Relaxed surfaces of La2Rh5B4 (Fmmm)

Miller indices refer to the conventional cell with roughly a = 5.5 Å, b = 10.1 Å, c = 11.3 Å. A slab's termination, or an adsorbate's site, needn't be the most stable one. Unless it was free, the lattice is the bulk crystal's, which may come from another functional.

A (010) slab (16 B, 8 La and 20 Rh atoms), relaxed in RPBE:
44
Lattice="6.3507 0 0 1.4652 10.0119 0 0 0 25.7941" pbc="T T F"
Rh 0 0 7.962
La 4.329 1.975 8.133
La 3.487 8.037 8.133
B 1.37 0.681 9.317
B 6.446 9.331 9.317
B 2.617 4.37 9.678
B 5.199 5.642 9.678
Rh 3.175 0 10.269
Rh 1.974 2.492 10.258
Rh 0.733 5.006 10.266
Rh 5.842 7.52 10.258
Rh 4.549 3.774 10.371
Rh 3.267 6.237 10.371
Rh 5.792 1.272 10.462
Rh 2.024 8.74 10.462
B 3.78 1.831 11.243
B 6.503 3.158 11.238
B 1.313 6.854 11.238
B 4.036 8.181 11.243
La 1.539 0.702 12.897
Rh 5.116 2.521 12.897
La 2.39 4.238 12.897
La 5.426 5.774 12.897
Rh 2.7 7.491 12.897
La 6.277 9.31 12.897
B 3.78 1.831 14.551
B 6.503 3.158 14.556
B 1.313 6.854 14.556
B 4.036 8.181 14.551
Rh 5.792 1.272 15.332
Rh 2.024 8.74 15.332
Rh 4.549 3.774 15.423
Rh 3.267 6.237 15.423
Rh 3.175 0 15.525
Rh 1.974 2.492 15.536
Rh 0.733 5.006 15.528
Rh 5.842 7.52 15.536
B 2.617 4.37 16.116
B 5.199 5.642 16.116
B 1.37 0.681 16.477
B 6.446 9.331 16.477
La 4.329 1.975 17.661
La 3.487 8.037 17.661
Rh 0 0 17.832

A (010) slab with N added as an adsorbate (16 B, 8 La, 1 N and 20 Rh atoms), relaxed in RPBE with the first 29 atoms held:
45
Lattice="6.3507 0 0 1.4652 10.0119 0 0 0 25.7941" pbc="T T F"
Rh 0 0 6.712
La 4.329 1.975 6.883
La 3.487 8.037 6.883
B 1.37 0.681 8.067
B 6.446 9.331 8.067
B 2.617 4.37 8.428
B 5.199 5.642 8.428
Rh 3.175 0 9.019
Rh 1.974 2.492 9.008
Rh 0.733 5.006 9.016
Rh 5.842 7.52 9.008
Rh 4.549 3.774 9.121
Rh 3.267 6.237 9.121
Rh 5.792 1.272 9.212
Rh 2.024 8.74 9.212
B 3.78 1.831 9.993
B 6.503 3.158 9.988
B 1.313 6.854 9.988
B 4.036 8.181 9.993
La 1.539 0.702 11.647
Rh 5.116 2.521 11.647
La 2.39 4.238 11.647
La 5.426 5.774 11.647
Rh 2.7 7.491 11.647
La 6.277 9.31 11.647
B 3.78 1.831 13.301
B 6.503 3.158 13.306
B 1.313 6.854 13.306
B 4.036 8.181 13.301
Rh 5.719 1.254 14.074
Rh 4.459 3.755 14.053
Rh 3.246 6.217 14.069
Rh 2.053 8.736 14.082
Rh 7.061 5.006 14.24
Rh 5.856 7.514 14.25
Rh 1.934 2.48 14.29
Rh 4.625 10.009 14.296
B 2.604 4.378 14.803
B 6.504 9.375 15.047
B 1.296 0.616 15.142
B 5.246 5.674 15.325
Rh 6.31 0.006 16.507
La 5.607 3.257 16.475
La 3.697 7.545 16.497
N 5.085 5.591 16.732

A (010) slab with N added as an adsorbate (16 B, 8 La, 1 N and 20 Rh atoms), relaxed in RPBE with the first 29 atoms held:
45
Lattice="6.3507 0 0 1.4652 10.0119 0 0 0 25.7941" pbc="T T F"
Rh 0 0 6.712
La 4.329 1.975 6.883
La 3.487 8.037 6.883
B 1.37 0.681 8.067
B 6.446 9.331 8.067
B 2.617 4.37 8.428
B 5.199 5.642 8.428
Rh 3.175 0 9.019
Rh 1.974 2.492 9.008
Rh 0.733 5.006 9.016
Rh 5.842 7.52 9.008
Rh 4.549 3.774 9.121
Rh 3.267 6.237 9.121
Rh 5.792 1.272 9.212
Rh 2.024 8.74 9.212
B 3.78 1.831 9.993
B 6.503 3.158 9.988
B 1.313 6.854 9.988
B 4.036 8.181 9.993
La 1.539 0.702 11.647
Rh 5.116 2.521 11.647
La 2.39 4.238 11.647
La 5.426 5.774 11.647
Rh 2.7 7.491 11.647
La 6.277 9.31 11.647
B 3.78 1.831 13.301
B 6.503 3.158 13.306
B 1.313 6.854 13.306
B 4.036 8.181 13.301
Rh 5.79 1.297 14.088
Rh 3.264 6.234 14.15
Rh 2.071 8.746 14.057
Rh 3.177 0.009 14.176
Rh 4.534 3.784 14.156
Rh 1.983 2.499 14.263
Rh 0.733 5.001 14.258
Rh 5.855 7.512 14.281
B 2.626 4.382 14.841
B 5.191 5.66 14.83
B 1.326 0.632 15.033
B 6.182 9.179 15.598
Rh 0.093 0.023 16.503
La 4.2 1.892 16.492
La 3.659 8.175 16.536
N 5.56 9.565 16.838

A (010) slab (16 B, 8 La and 20 Rh atoms), relaxed in RPBE with the first 29 atoms held:
44
Lattice="6.3507 0 0 1.4652 10.0119 0 0 0 25.7941" pbc="T T F"
Rh 0 0 6.712
La 4.329 1.975 6.883
La 3.487 8.037 6.883
B 1.37 0.681 8.067
B 6.446 9.331 8.067
B 2.617 4.37 8.428
B 5.199 5.642 8.428
Rh 3.175 0 9.019
Rh 1.974 2.492 9.008
Rh 0.733 5.006 9.016
Rh 5.842 7.52 9.008
Rh 4.549 3.774 9.121
Rh 3.267 6.237 9.121
Rh 5.792 1.272 9.212
Rh 2.024 8.74 9.212
B 3.78 1.831 9.993
B 6.503 3.158 9.988
B 1.313 6.854 9.988
B 4.036 8.181 9.993
La 1.539 0.702 11.647
Rh 5.116 2.521 11.647
La 2.39 4.238 11.647
La 5.426 5.774 11.647
Rh 2.7 7.491 11.647
La 6.277 9.31 11.647
B 3.78 1.831 13.301
B 6.503 3.158 13.306
B 1.313 6.854 13.306
B 4.036 8.181 13.301
Rh 5.713 1.23 14.064
Rh 2.015 8.726 14.089
Rh 4.496 3.747 14.154
Rh 3.258 6.233 14.187
Rh 3.163 0.008 14.294
Rh 1.964 2.487 14.303
Rh 7.069 5.006 14.301
Rh 5.837 7.509 14.282
B 2.609 4.359 14.914
B 5.174 5.635 14.892
B 6.456 9.363 15.125
B 1.331 0.656 15.228
La 5.981 2.77 16.382
La 3.544 8.099 16.414
Rh 7.758 9.982 16.579
